Relaxed structures from a DFT study of the etch step Cl2(g) → 2 Cl (each on 1 Ge) (Cl2 breaking its Cl-Cl bond) on bare Ge(100), with buckled dimers (p(2×2))

They can include metastable forms and reference structures, such as a clean host or a free molecule. Learned potentials proposed many of the starting structures, and made any amorphous part.

A slab (Cl2Ge56H18), relaxed in r2SCAN+rVV10 with the first 32 atoms held:
76
Lattice="11.3135 0 0 0 11.3135 0 0 0 27.5" pbc="T T F"
H 3.683 0.842 6.007
H 9.322 0.855 6
H 4.815 1.974 6.007
H 10.459 1.992 6
H 0.855 3.665 6
H 6.498 3.683 6.007
H 1.992 4.802 6
H 7.63 4.815 6.007
H 3.665 6.511 6
H 9.34 6.498 6.007
H 4.802 7.648 6
H 10.472 7.63 6.007
H 0.842 9.34 6.007
H 6.511 9.322 6
H 1.974 10.472 6.007
H 7.648 10.459 6
Ge 2.828 0 6.938
Ge 8.485 0 6.938
Ge 0 2.828 6.938
Ge 5.657 2.828 6.938
Ge 2.828 5.657 6.938
Ge 8.485 5.657 6.938
Ge 0 8.485 6.938
Ge 5.657 8.485 6.938
Ge 1.414 1.414 8.352
Ge 7.071 1.414 8.352
Ge 4.243 4.243 8.352
Ge 9.899 4.243 8.352
Ge 1.414 7.071 8.352
Ge 7.071 7.071 8.352
Ge 4.243 9.899 8.352
Ge 9.899 9.899 8.352
Ge 11.306 0.012 9.76
Ge 8.516 2.802 9.757
Ge 2.789 2.867 9.762
Ge 0.018 5.64 9.758
Ge 5.639 5.674 9.76
Ge 2.868 8.447 9.759
Ge 8.454 8.513 9.757
Ge 5.663 11.301 9.758
Ge 4.225 1.429 11.087
Ge 7.081 4.237 11.083
Ge 9.888 7.075 11.081
Ge 1.431 9.881 11.086
Ge 9.921 1.416 11.245
Ge 7.052 9.903 11.243
Ge 1.409 4.265 11.267
Ge 4.244 7.048 11.267
Ge 0.033 8.452 12.449
Ge 5.633 2.848 12.451
Ge 8.488 5.654 12.453
Ge 2.828 11.311 12.488
Ge 8.483 0.004 12.672
Ge 0.006 2.827 12.719
Ge 2.825 5.658 12.749
Ge 5.646 8.495 12.711
Ge 7.019 1.488 14.002
Ge 4.235 4.078 14.042
Ge 9.826 4.319 14.008
Ge 7.137 7.004 13.995
Ge 9.972 9.843 13.981
Ge 1.58 1.471 14.084
Ge 1.404 7.217 14.06
Ge 4.082 9.849 14.088
Ge 4.888 0.691 14.881
Ge 0.787 10.622 14.872
Ge 6.149 5.104 15.194
Ge 9.065 7.92 15.211
Ge 7.953 3.367 15.267
Ge 10.85 6.163 15.254
Ge 3.26 2.442 15.695
Ge 2.402 8.866 15.693
H 8.291 2.99 16.715
H 11.134 5.822 16.725
Cl 8.537 8.54 17.236
Cl 5.64 5.625 17.253

A slab (Cl2Ge56H16), relaxed in r2SCAN+rVV10 with the first 32 atoms held:
74
Lattice="11.3135 0 0 0 11.3135 0 0 0 27.5" pbc="T T F"
H 3.683 0.842 6.007
H 9.322 0.855 6
H 4.815 1.974 6.007
H 10.459 1.992 6
H 0.855 3.665 6
H 6.498 3.683 6.007
H 1.992 4.802 6
H 7.63 4.815 6.007
H 3.665 6.511 6
H 9.34 6.498 6.007
H 4.802 7.648 6
H 10.472 7.63 6.007
H 0.842 9.34 6.007
H 6.511 9.322 6
H 1.974 10.472 6.007
H 7.648 10.459 6
Ge 2.828 0 6.938
Ge 8.485 0 6.938
Ge 0 2.828 6.938
Ge 5.657 2.828 6.938
Ge 2.828 5.657 6.938
Ge 8.485 5.657 6.938
Ge 0 8.485 6.938
Ge 5.657 8.485 6.938
Ge 1.414 1.414 8.352
Ge 7.071 1.414 8.352
Ge 4.243 4.243 8.352
Ge 9.899 4.243 8.352
Ge 1.414 7.071 8.352
Ge 7.071 7.071 8.352
Ge 4.243 9.899 8.352
Ge 9.899 9.899 8.352
Ge 11.3 0.008 9.757
Ge 8.524 2.799 9.755
Ge 2.788 2.867 9.765
Ge 0.017 5.641 9.758
Ge 5.655 5.667 9.763
Ge 2.87 8.441 9.754
Ge 8.444 8.525 9.76
Ge 5.658 11.304 9.761
Ge 4.223 1.432 11.094
Ge 7.088 4.215 11.1
Ge 9.874 7.071 11.072
Ge 1.435 9.878 11.077
Ge 9.917 1.407 11.239
Ge 4.259 7.053 11.25
Ge 1.402 4.265 11.268
Ge 7.049 9.919 11.256
Ge 11.306 8.468 12.446
Ge 5.63 2.84 12.479
Ge 8.474 5.686 12.483
Ge 2.816 11.304 12.484
Ge 8.444 0.059 12.689
Ge 11.306 2.827 12.71
Ge 2.865 5.641 12.721
Ge 5.631 8.507 12.708
Ge 7.064 6.99 14.019
Ge 1.499 7.241 14.025
Ge 9.959 9.906 13.969
Ge 1.584 1.496 14.07
Ge 7.09 1.605 14.08
Ge 4.275 4.11 14.057
Ge 9.699 4.158 14.051
Ge 4.094 9.887 14.081
Ge 4.948 0.732 14.84
Ge 10.769 6.194 14.792
Ge 0.779 10.663 14.872
Ge 9.019 7.966 15.133
Ge 6.22 5.038 15.257
Ge 3.282 2.443 15.665
Ge 8.043 3.264 15.744
Ge 2.414 8.904 15.701
Cl 5.474 5.77 17.191
Cl 8.79 8.321 17.27
